Relaxed structures: In0.125Al0.25Ga0.625Sb/In0.6875Al0.3125As0.625Sb0.375 on AlAs0.0625Sb0.9375(001)

Each layer is strained to the substrate's lattice, and an alloy is one quasirandom cell.

Bulk In0.125Al0.25Ga0.625Sb, strained in its (001) plane (4 Al, 10 Ga, 2 In and 16 Sb atoms), relaxed in r2SCAN+rVV10:
32
Lattice="8.6734 0 0 0 8.6734 0 0 0 12.4342" pbc="T T T"
Ga 4.357 4.331 0.745
Ga 8.65 4.333 0.742
Al 4.365 0.006 0.755
In 8.649 0.008 0.755
Sb 2.164 4.258 2.235
Sb 2.254 0.089 2.331
Sb 6.504 4.343 2.325
Sb 6.425 8.659 2.426
Al 2.18 2.196 3.913
Al 6.495 2.186 3.92
In 2.176 6.484 3.904
Ga 6.489 6.477 3.917
Sb 0.002 2.173 5.463
Sb 4.337 2.184 5.48
Sb 4.418 6.494 5.537
Sb 8.585 6.503 5.517
Ga 4.353 0.01 7.025
Ga 8.658 0.009 7.023
Ga 4.351 4.329 7.021
Ga 8.658 4.33 7.022
Sb 2.18 4.343 8.519
Sb 6.492 4.325 8.547
Sb 2.17 8.66 8.545
Sb 6.505 0.011 8.575
Al 2.186 2.182 10.075
Ga 6.488 2.186 10.076
Ga 2.187 6.483 10.074
Ga 6.489 6.485 10.074
Sb 4.36 2.174 11.635
Sb 8.653 2.255 11.561
Sb 0 6.424 11.569
Sb 4.34 6.497 11.641

Bulk In0.6875Al0.3125As0.625Sb0.375, strained in its (001) plane (5 Al, 10 As, 11 In and 6 Sb atoms), relaxed in r2SCAN+rVV10:
32
Lattice="8.6734 0 0 0 8.6734 0 0 0 12.2082" pbc="T T T"
In 4.461 4.336 0.624
In 4.462 8.672 0.615
In 8.535 0.11 0.748
In 8.544 4.23 0.754
Sb 2.193 0.035 2.227
Sb 2.206 4.294 2.26
As 6.459 0.127 2.354
As 6.454 4.199 2.374
In 6.511 6.509 3.723
Al 6.409 2.147 3.833
In 2.135 6.517 3.877
In 2.273 2.144 4.023
As 4.497 2.063 5.437
Sb 8.545 2.173 5.491
Sb 4.364 6.598 5.472
Sb 8.624 6.5 5.553
In 4.382 4.237 6.94
Al 8.637 0.01 7.048
Al 4.388 0.106 6.958
Al 8.634 4.329 7.065
As 2.202 0.047 8.256
As 2.106 4.304 8.342
As 6.57 4.413 8.441
As 6.479 8.609 8.356
In 6.516 2.156 9.835
In 2.257 6.53 9.8
Al 6.426 6.526 9.75
In 2.157 2.153 9.882
As 4.367 2.17 11.332
As 4.485 6.504 11.269
Sb 8.553 6.516 11.33
As 8.641 2.163 11.36

A superlattice of the two layers (13 Al, 13 As, 13 Ga, 22 In and 35 Sb atoms), relaxed in r2SCAN:
96
Lattice="8.6734 0 0 0 8.6734 0 0 0 36.9706" pbc="T T T"
Al 4.431 0.15 0.83
In 8.618 0.049 0.9
Ga 4.418 4.223 0.861
Ga 8.611 4.276 0.913
Sb 2.187 4.204 2.3
Sb 2.287 0.135 2.368
Sb 6.501 4.306 2.493
Sb 6.415 0.013 2.567
In 2.206 6.489 3.895
Al 2.186 2.185 4.007
Ga 6.477 6.48 4.003
Al 6.5 2.175 4.07
Sb 0.02 2.169 5.548
Sb 8.616 6.506 5.533
Sb 4.328 2.179 5.571
Sb 4.402 6.495 5.594
Ga 4.349 0.003 7.079
Ga 4.347 4.334 7.073
Ga 8.669 4.344 7.054
Ga 8.669 8.668 7.059
Sb 2.177 4.346 8.55
Sb 6.512 0.005 8.598
Sb 6.501 4.331 8.571
Sb 2.167 8.657 8.574
Al 2.184 2.18 10.08
Ga 6.492 2.184 10.091
Ga 2.184 6.486 10.074
Ga 6.493 6.488 10.089
Sb 4.349 2.17 11.632
Sb 8.665 2.25 11.559
Sb 0.009 6.427 11.556
Sb 4.329 6.499 11.618
Ga 4.336 4.343 13.142
Ga 8.666 4.34 13.141
In 8.67 0 13.173
Al 4.341 8.664 13.164
Sb 2.163 4.284 14.652
Sb 6.501 4.353 14.66
Sb 2.255 0.056 14.772
Sb 6.419 8.64 14.781
Al 6.477 2.193 16.201
Al 2.185 2.203 16.287
Ga 6.496 6.461 16.256
In 2.159 6.469 16.393
Sb 8.627 2.194 17.712
Sb 4.371 2.206 17.77
Sb 4.484 6.473 17.917
Sb 8.507 6.483 17.93
In 4.472 0.053 19.527
In 8.51 0.091 19.518
In 8.518 4.244 19.589
In 4.472 4.284 19.6
Sb 2.149 0.051 21.04
Sb 2.162 4.271 21.118
As 6.495 0.145 21.203
As 6.488 4.18 21.269
In 6.515 6.518 22.558
Al 6.428 2.136 22.694
In 2.117 6.524 22.679
In 2.232 2.127 22.87
As 4.481 2.057 24.239
Sb 8.534 2.17 24.345
Sb 4.347 6.604 24.267
Sb 8.626 6.502 24.369
Al 4.381 0.106 25.749
In 4.377 4.239 25.726
Al 8.636 0.002 25.852
Al 8.633 4.337 25.874
As 2.197 0.045 27.026
As 2.103 4.305 27.125
As 6.475 8.605 27.123
As 6.566 4.415 27.224
Al 6.426 6.535 28.504
In 2.145 2.145 28.639
In 6.52 2.145 28.594
In 2.245 6.538 28.554
As 4.477 6.526 29.984
As 8.64 2.144 30.12
As 4.359 2.155 30.054
Sb 8.549 6.536 30.079
In 4.455 4.349 31.485
In 4.451 8.669 31.55
In 8.541 0.105 31.737
In 8.545 4.239 31.675
Sb 2.23 4.307 33.127
Sb 2.217 0.022 33.201
As 6.421 4.214 33.224
As 6.428 0.121 33.295
In 6.466 6.478 34.622
Al 6.367 2.195 34.681
In 2.199 6.471 34.811
In 2.341 2.195 34.91
Sb 8.542 2.26 36.21
As 4.534 2.192 36.369
Sb 8.617 6.405 36.371
Sb 4.395 6.501 36.471
